Relaxed crystal structures

Zn2TeS (Cm), relaxed in HSE06:
{"group": "Cm", "cell": {"a": 13.535, "b": 4.1, "c": 7.08, "beta": 100.34}, "sites": [["Zn", "2a", 0, 0, 0], ["Zn", "2a", 0.228, 0, 0.7482], ["Zn", "2a", 0.4726, 0, 0.4444], ["Zn", "2a", 0.7442, 0, 0.2036], ["Te", "2a", 0.4258, 0, 0.7917], ["Te", "2a", 0.6697, 0, 0.5261], ["S", "2a", 0.1786, 0, 0.0485], ["S", "2a", 0.9215, 0, 0.2757]]}

Zn2TeS (I-42d), relaxed in HSE06:
{"group": "I-42d", "cell": {"a": 5.786, "c": 11.518}, "sites": [["S", "4a", 0, 0, 0], ["Te", "4b", 0, 0, 0.5], ["Zn", "8d", 0.2102, 0.25, 0.125]]}

Cu2ZnGeTe2S2 (P1), relaxed in HSE06:
{"group": "P1", "cell": {"a": 5.707, "b": 5.708, "c": 6.877, "alpha": 66.65, "beta": 65.28, "gamma": 90}, "sites": [["Cu", "1a", 0.96, 0, 0], ["Cu", "1a", 0.7516, 0.3069, 0.5002], ["Zn", "1a", 0.2525, 0.7085, 0.4994], ["Ge", "1a", 0.533, 0.5004, -0.0001], ["Te", "1a", 0.121, 0.1299, 0.257], ["Te", "1a", 0.3908, 0.8838, 0.7434], ["S", "1a", 0.6322, 0.6229, 0.2395], ["S", "1a", 0.869, 0.3753, 0.76]]}
